Relaxed point defects in Ag2HgSnTe2Se2 (C2)

Each is one defect in a periodic cell, named by the atoms that it adds and removes. Nearby atoms may have rearranged, and its site needn't be the most stable one. Unless it was free, the lattice is the bulk crystal's, which may come from another functional.

Sn in place of one Hg atom (Ag12Hg5Se12Sn7Te12, charge +1, atomic moments summing to 0.7 μB), loosely relaxed in r2SCAN+rVV10:
48
Lattice="-4.243 9.314 -5.6237 4.243 9.314 5.6237 5.4259 0 -11.124" pbc="T T T"
Se 1.894 10.811 -14.702
Ag 2.769 6.003 -12.746
Ag 2.84 12.241 -12.732
Te 0.765 7.817 -11.952
Te 3.089 4.788 -10.304
Te 3.121 10.933 -10.34
Ag 1.128 9.108 -9.561
Se 6.13 7.756 -9.157
Se -0.815 10.87 -9.201
Se 6.108 13.977 -9.141
Sn 4.058 12.656 -8.353
Sn 4.018 0.186 -8.31
Sn 4.082 6.496 -8.286
Se 2.004 13.97 -7.566
Se 1.997 7.762 -7.524
Ag 0.091 12.196 -7.162
Ag 0.069 5.985 -7.147
Ag 6.964 9.09 -7.102
Te 5.015 4.703 -6.373
Te -1.934 7.822 -6.406
Te 5.009 10.949 -6.361
Hg 2.715 3.35 -5.563
Hg 2.714 9.575 -5.563
Hg 2.714 15.719 -5.561
Te 0.416 4.706 -4.758
Te 0.419 10.947 -4.76
Te 7.367 7.817 -4.716
Ag 5.352 5.983 -3.986
Ag -1.539 9.091 -4.014
Ag 5.364 12.205 -3.964
Se 3.433 7.764 -3.6
Se 3.432 13.965 -3.565
Sn 1.413 0.187 -2.813
Sn 1.349 6.494 -2.838
Sn 1.377 12.657 -2.774
Se -0.699 7.752 -1.964
Se -0.671 13.987 -1.994
Se 6.245 10.868 -1.923
Ag 4.302 9.106 -1.561
Te 2.353 4.78 -0.831
Te 2.309 10.934 -0.784
Sn 0.007 3.167 0.001
Hg 0.003 9.586 -0.001
Hg 0.004 15.775 0
Te 4.665 7.817 0.83
Ag 2.65 6.003 1.607
Ag 2.608 12.234 1.612
Se 3.537 10.807 3.587
